Relaxed structures from a DFT study of MoO2(NH3)Cl adsorbed on Mo/N-terminated β-Mo2N(001)

They can include metastable forms and reference structures, such as a clean host or a free molecule. Learned potentials proposed many of the starting structures, and made any amorphous part.

A slab (ClH3Mo73N37O2), relaxed in rev-vdW-DF2 with the first 72 atoms held:
116
Lattice="12.0037 0 0 -3.0009 9.0027 0 0 0 27.5" pbc="T T F"
Mo 1.511 1.5 6
Mo 7.512 1.5 6
Mo -1.49 4.501 6
Mo 4.511 4.501 6
Mo 1.51 7.502 6
Mo 7.512 7.502 6
N 0.01 0 6.094
N 6.012 0 6.094
N 3.011 3.001 6.094
N 9.013 3.001 6.094
N 0.01 6.002 6.094
N 6.012 6.002 6.094
Mo 4.511 1.5 6.189
Mo 10.513 1.5 6.189
Mo 1.511 4.501 6.189
Mo 7.512 4.501 6.189
Mo -1.49 7.502 6.189
Mo 4.511 7.502 6.189
Mo 3.011 0 7.997
Mo 9.013 0 7.997
Mo 0.01 3.001 7.997
Mo 6.012 3.001 7.997
Mo 3.011 6.002 7.997
Mo 9.013 6.002 7.997
N 1.511 1.5 8.091
N 7.512 1.5 8.091
N -1.49 4.501 8.091
N 4.511 4.501 8.091
N 1.51 7.502 8.091
N 7.512 7.502 8.091
Mo 0.01 0 8.185
Mo 6.012 0 8.185
Mo 3.011 3.001 8.185
Mo 9.013 3.001 8.185
Mo 0.01 6.002 8.185
Mo 6.012 6.002 8.185
Mo 4.511 1.5 9.993
Mo 10.513 1.5 9.993
Mo 1.511 4.501 9.993
Mo 7.512 4.501 9.993
Mo -1.49 7.502 9.993
Mo 4.511 7.502 9.993
N 3.011 0 10.088
N 9.013 0 10.088
N 0.01 3.001 10.088
N 6.012 3.001 10.088
N 3.011 6.002 10.088
N 9.013 6.002 10.088
Mo 1.511 1.5 10.182
Mo 7.512 1.5 10.182
Mo -1.49 4.501 10.182
Mo 4.511 4.501 10.182
Mo 1.51 7.502 10.182
Mo 7.512 7.502 10.182
Mo 0.01 0 11.99
Mo 6.012 0 11.99
Mo 3.011 3.001 11.99
Mo 9.013 3.001 11.99
Mo 0.01 6.002 11.99
Mo 6.012 6.002 11.99
N 4.511 1.5 12.084
N 10.513 1.5 12.084
N 1.511 4.501 12.084
N 7.512 4.501 12.084
N -1.49 7.502 12.084
N 4.511 7.502 12.084
Mo 3.011 0 12.178
Mo 9.013 0 12.178
Mo 0.01 3.001 12.178
Mo 6.012 3.001 12.178
Mo 3.011 6.002 12.178
Mo 9.013 6.002 12.178
N 8.998 3.017 14.044
N 0.015 5.999 14.04
N 6.01 6.003 14.048
N -0.001 0.01 14.052
N 3.023 2.989 14.056
Mo -1.477 4.517 14.126
Mo 1.496 7.488 14.144
Mo 7.517 7.519 14.111
N 3.017 9.002 14.055
Mo 1.503 1.474 14.155
Mo 4.546 1.526 14.249
Mo 7.503 1.508 14.157
Mo 4.52 4.5 14.161
Mo -1.471 7.508 14.232
Mo 10.513 1.526 14.252
Mo 1.51 4.482 14.254
Mo 7.48 4.48 14.251
Mo 4.514 7.506 14.264
Mo 0.01 3.006 15.965
Mo 3.024 3.023 16.047
Mo 6.003 2.998 15.978
Mo 9.003 2.972 16.035
Mo 3.018 6.002 15.972
Mo 5.977 5.988 16.043
Mo -0.054 8.926 16.029
Mo 5.999 9.001 15.967
Mo 6.034 0.021 16.053
Mo 9.03 6.052 16.079
Mo -2.896 8.993 16.131
N -1.477 4.444 16.237
Mo -0.028 6.083 16.181
N 7.455 7.534 16.211
N 1.55 1.548 16.279
N 7.503 1.519 16.348
N 1.573 7.512 16.264
N 4.516 4.496 16.352
O 9.121 6.127 18.063
Mo -1.505 7.339 18.097
O -0.069 6.163 18.179
Cl 11.901 0.205 18.614
H 2.711 0.683 19.219
H 0.834 8.464 19.154
N -0.144 8.683 19.375
H -0.292 8.494 20.374

A slab (ClH3Mo73N37O2), relaxed in rev-vdW-DF2 with the first 72 atoms held:
116
Lattice="12.0037 0 0 -3.0009 9.0027 0 0 0 27.5" pbc="T T F"
Mo 1.511 1.5 6
Mo 7.512 1.5 6
Mo -1.49 4.501 6
Mo 4.511 4.501 6
Mo 1.51 7.502 6
Mo 7.512 7.502 6
N 0.01 0 6.094
N 6.012 0 6.094
N 3.011 3.001 6.094
N 9.013 3.001 6.094
N 0.01 6.002 6.094
N 6.012 6.002 6.094
Mo 4.511 1.5 6.189
Mo 10.513 1.5 6.189
Mo 1.511 4.501 6.189
Mo 7.512 4.501 6.189
Mo -1.49 7.502 6.189
Mo 4.511 7.502 6.189
Mo 3.011 0 7.997
Mo 9.013 0 7.997
Mo 0.01 3.001 7.997
Mo 6.012 3.001 7.997
Mo 3.011 6.002 7.997
Mo 9.013 6.002 7.997
N 1.511 1.5 8.091
N 7.512 1.5 8.091
N -1.49 4.501 8.091
N 4.511 4.501 8.091
N 1.51 7.502 8.091
N 7.512 7.502 8.091
Mo 0.01 0 8.185
Mo 6.012 0 8.185
Mo 3.011 3.001 8.185
Mo 9.013 3.001 8.185
Mo 0.01 6.002 8.185
Mo 6.012 6.002 8.185
Mo 4.511 1.5 9.993
Mo 10.513 1.5 9.993
Mo 1.511 4.501 9.993
Mo 7.512 4.501 9.993
Mo -1.49 7.502 9.993
Mo 4.511 7.502 9.993
N 3.011 0 10.088
N 9.013 0 10.088
N 0.01 3.001 10.088
N 6.012 3.001 10.088
N 3.011 6.002 10.088
N 9.013 6.002 10.088
Mo 1.511 1.5 10.182
Mo 7.512 1.5 10.182
Mo -1.49 4.501 10.182
Mo 4.511 4.501 10.182
Mo 1.51 7.502 10.182
Mo 7.512 7.502 10.182
Mo 0.01 0 11.99
Mo 6.012 0 11.99
Mo 3.011 3.001 11.99
Mo 9.013 3.001 11.99
Mo 0.01 6.002 11.99
Mo 6.012 6.002 11.99
N 4.511 1.5 12.084
N 10.513 1.5 12.084
N 1.511 4.501 12.084
N 7.512 4.501 12.084
N -1.49 7.502 12.084
N 4.511 7.502 12.084
Mo 3.011 0 12.178
Mo 9.013 0 12.178
Mo 0.01 3.001 12.178
Mo 6.012 3.001 12.178
Mo 3.011 6.002 12.178
Mo 9.013 6.002 12.178
N 3.009 3.001 14.045
N 0.004 6.004 14.026
N -0.005 0.017 14.05
N 9.008 3.004 14.052
Mo -1.474 4.513 14.132
N 6.006 5.999 14.057
Mo 1.517 7.471 14.13
N 3.018 8.99 14.052
Mo 1.517 1.524 14.151
Mo 7.52 1.488 14.15
Mo 4.488 4.487 14.168
Mo -1.501 7.523 14.243
Mo 7.507 7.505 14.159
Mo 4.509 1.488 14.254
Mo 10.479 1.477 14.252
Mo 1.502 4.508 14.258
Mo 7.515 4.508 14.257
Mo 4.542 7.525 14.25
Mo 6.019 0.056 16.049
Mo 6.039 2.999 15.968
Mo 8.975 2.981 16.045
Mo 6.047 6.013 16.048
Mo 8.997 5.995 15.969
Mo 0.017 8.989 15.953
Mo 6.017 9.002 15.973
Mo 9.004 8.966 16.04
Mo 0.049 3.006 16.116
Mo 2.962 3.058 16.12
Mo 0.044 5.965 16.127
Mo 3.001 5.978 16.098
N 10.435 4.51 16.24
N 1.526 7.552 16.237
N 1.527 1.432 16.27
N 4.58 4.476 16.272
N 7.532 1.487 16.355
N 7.505 7.51 16.36
Mo 1.263 4.615 18.037
O 0.232 3.105 18.145
H 3.962 1.884 18.222
O 0.043 5.954 18.156
N 3.262 2.629 18.385
Cl 3.205 5.949 18.634
H 2.473 2.197 18.884
H 3.709 3.334 18.983

A slab (ClH3Mo73N37O2), relaxed in rev-vdW-DF2 with the first 72 atoms held:
116
Lattice="12.0037 0 0 -3.0009 9.0027 0 0 0 27.5" pbc="T T F"
Mo 1.511 1.5 6
Mo 7.512 1.5 6
Mo -1.49 4.501 6
Mo 4.511 4.501 6
Mo 1.51 7.502 6
Mo 7.512 7.502 6
N 0.01 0 6.094
N 6.012 0 6.094
N 3.011 3.001 6.094
N 9.013 3.001 6.094
N 0.01 6.002 6.094
N 6.012 6.002 6.094
Mo 4.511 1.5 6.189
Mo 10.513 1.5 6.189
Mo 1.511 4.501 6.189
Mo 7.512 4.501 6.189
Mo -1.49 7.502 6.189
Mo 4.511 7.502 6.189
Mo 3.011 0 7.997
Mo 9.013 0 7.997
Mo 0.01 3.001 7.997
Mo 6.012 3.001 7.997
Mo 3.011 6.002 7.997
Mo 9.013 6.002 7.997
N 1.511 1.5 8.091
N 7.512 1.5 8.091
N -1.49 4.501 8.091
N 4.511 4.501 8.091
N 1.51 7.502 8.091
N 7.512 7.502 8.091
Mo 0.01 0 8.185
Mo 6.012 0 8.185
Mo 3.011 3.001 8.185
Mo 9.013 3.001 8.185
Mo 0.01 6.002 8.185
Mo 6.012 6.002 8.185
Mo 4.511 1.5 9.993
Mo 10.513 1.5 9.993
Mo 1.511 4.501 9.993
Mo 7.512 4.501 9.993
Mo -1.49 7.502 9.993
Mo 4.511 7.502 9.993
N 3.011 0 10.088
N 9.013 0 10.088
N 0.01 3.001 10.088
N 6.012 3.001 10.088
N 3.011 6.002 10.088
N 9.013 6.002 10.088
Mo 1.511 1.5 10.182
Mo 7.512 1.5 10.182
Mo -1.49 4.501 10.182
Mo 4.511 4.501 10.182
Mo 1.51 7.502 10.182
Mo 7.512 7.502 10.182
Mo 0.01 0 11.99
Mo 6.012 0 11.99
Mo 3.011 3.001 11.99
Mo 9.013 3.001 11.99
Mo 0.01 6.002 11.99
Mo 6.012 6.002 11.99
N 4.511 1.5 12.084
N 10.513 1.5 12.084
N 1.511 4.501 12.084
N 7.512 4.501 12.084
N -1.49 7.502 12.084
N 4.511 7.502 12.084
Mo 3.011 0 12.178
Mo 9.013 0 12.178
Mo 0.01 3.001 12.178
Mo 6.012 3.001 12.178
Mo 3.011 6.002 12.178
Mo 9.013 6.002 12.178
N 2.995 3.017 14.045
N 6.016 5.998 14.034
N 6.001 0.008 14.051
Mo 7.513 1.471 14.141
N 9.025 2.991 14.054
Mo 4.53 4.512 14.126
N 0.008 6.003 14.051
Mo 1.512 7.526 14.124
Mo 7.491 7.492 14.137
N -2.986 9.001 14.054
Mo 1.498 1.509 14.158
Mo -1.484 4.499 14.162
Mo 1.47 4.473 14.249
Mo 4.535 7.513 14.241
Mo 4.508 1.525 14.251
Mo 10.542 1.521 14.252
Mo 7.51 4.484 14.259
Mo -1.486 7.507 14.264
Mo 2.997 0.001 15.97
Mo 0.005 3.004 15.977
Mo 3.003 2.967 16.035
Mo 6.01 2.997 15.961
Mo 9.019 3.028 16.046
Mo -0.027 5.993 16.046
Mo 9.02 6.005 15.97
Mo 5.952 8.934 16.048
Mo 0.027 0.018 16.052
Mo 3.026 6.038 16.066
Mo 3.099 8.988 16.124
N 4.529 4.439 16.24
Mo 5.982 6.086 16.175
N 1.449 7.536 16.227
N 1.496 1.518 16.348
N 7.551 1.543 16.26
N 7.571 7.514 16.257
N -1.489 4.498 16.353
O 3.061 6.074 18.063
Mo 4.442 7.292 18.065
O 5.967 6.225 18.177
Cl 6.053 0.243 18.639
N 4.527 6.982 20.346
H 5.361 6.409 20.507
H 3.699 6.432 20.593
H 4.558 7.807 20.949

A slab (ClH3Mo73N37O2), relaxed in rev-vdW-DF2 with the first 72 atoms held:
116
Lattice="12.0037 0 0 -3.0009 9.0027 0 0 0 27.5" pbc="T T F"
Mo 1.511 1.5 6
Mo 7.512 1.5 6
Mo -1.49 4.501 6
Mo 4.511 4.501 6
Mo 1.51 7.502 6
Mo 7.512 7.502 6
N 0.01 0 6.094
N 6.012 0 6.094
N 3.011 3.001 6.094
N 9.013 3.001 6.094
N 0.01 6.002 6.094
N 6.012 6.002 6.094
Mo 4.511 1.5 6.189
Mo 10.513 1.5 6.189
Mo 1.511 4.501 6.189
Mo 7.512 4.501 6.189
Mo -1.49 7.502 6.189
Mo 4.511 7.502 6.189
Mo 3.011 0 7.997
Mo 9.013 0 7.997
Mo 0.01 3.001 7.997
Mo 6.012 3.001 7.997
Mo 3.011 6.002 7.997
Mo 9.013 6.002 7.997
N 1.511 1.5 8.091
N 7.512 1.5 8.091
N -1.49 4.501 8.091
N 4.511 4.501 8.091
N 1.51 7.502 8.091
N 7.512 7.502 8.091
Mo 0.01 0 8.185
Mo 6.012 0 8.185
Mo 3.011 3.001 8.185
Mo 9.013 3.001 8.185
Mo 0.01 6.002 8.185
Mo 6.012 6.002 8.185
Mo 4.511 1.5 9.993
Mo 10.513 1.5 9.993
Mo 1.511 4.501 9.993
Mo 7.512 4.501 9.993
Mo -1.49 7.502 9.993
Mo 4.511 7.502 9.993
N 3.011 0 10.088
N 9.013 0 10.088
N 0.01 3.001 10.088
N 6.012 3.001 10.088
N 3.011 6.002 10.088
N 9.013 6.002 10.088
Mo 1.511 1.5 10.182
Mo 7.512 1.5 10.182
Mo -1.49 4.501 10.182
Mo 4.511 4.501 10.182
Mo 1.51 7.502 10.182
Mo 7.512 7.502 10.182
Mo 0.01 0 11.99
Mo 6.012 0 11.99
Mo 3.011 3.001 11.99
Mo 9.013 3.001 11.99
Mo 0.01 6.002 11.99
Mo 6.012 6.002 11.99
N 4.511 1.5 12.084
N 10.513 1.5 12.084
N 1.511 4.501 12.084
N 7.512 4.501 12.084
N -1.49 7.502 12.084
N 4.511 7.502 12.084
Mo 3.011 0 12.178
Mo 9.013 0 12.178
Mo 0.01 3.001 12.178
Mo 6.012 3.001 12.178
Mo 3.011 6.002 12.178
Mo 9.013 6.002 12.178
N 5.996 0.016 14.046
N 9.017 2.997 14.026
Mo 7.514 1.523 14.118
N 3.01 3.004 14.056
Mo 4.505 4.525 14.148
N 0.009 5.999 14.055
N 6.001 6.01 14.052
N -2.982 8.986 14.055
Mo 1.51 1.5 14.161
Mo 7.534 4.482 14.244
Mo 10.486 4.499 14.151
Mo 1.497 7.517 14.152
Mo 4.518 7.515 14.249
Mo 7.505 7.487 14.162
Mo 4.474 1.473 14.251
Mo 10.514 1.482 14.263
Mo 1.515 4.503 14.261
Mo -1.457 7.525 14.258
Mo 0.014 0.031 16.043
Mo 3.009 0.009 15.975
Mo 0.02 3.005 15.975
Mo 2.981 2.995 16.049
Mo 0.062 6.012 16.049
Mo 3.003 6.016 15.988
Mo 3.015 8.941 16.041
Mo 5.996 8.99 15.975
Mo 6.02 3.041 16.107
Mo 6.111 5.918 16.066
Mo 8.987 5.984 16.106
N 7.505 1.445 16.23
Mo 8.98 3.058 16.159
N -1.424 4.503 16.256
N 4.438 4.544 16.278
N 7.497 7.553 16.287
N 1.516 1.494 16.358
N 1.493 7.523 16.354
O 6.072 3.142 18.12
O 8.874 3.121 18.126
Mo 7.471 4.33 18.089
Cl 9.088 6.169 18.604
H 5.075 5.573 18.975
H 6.235 6.752 19.095
N 6.053 5.752 19.231
H 6.15 5.556 20.236
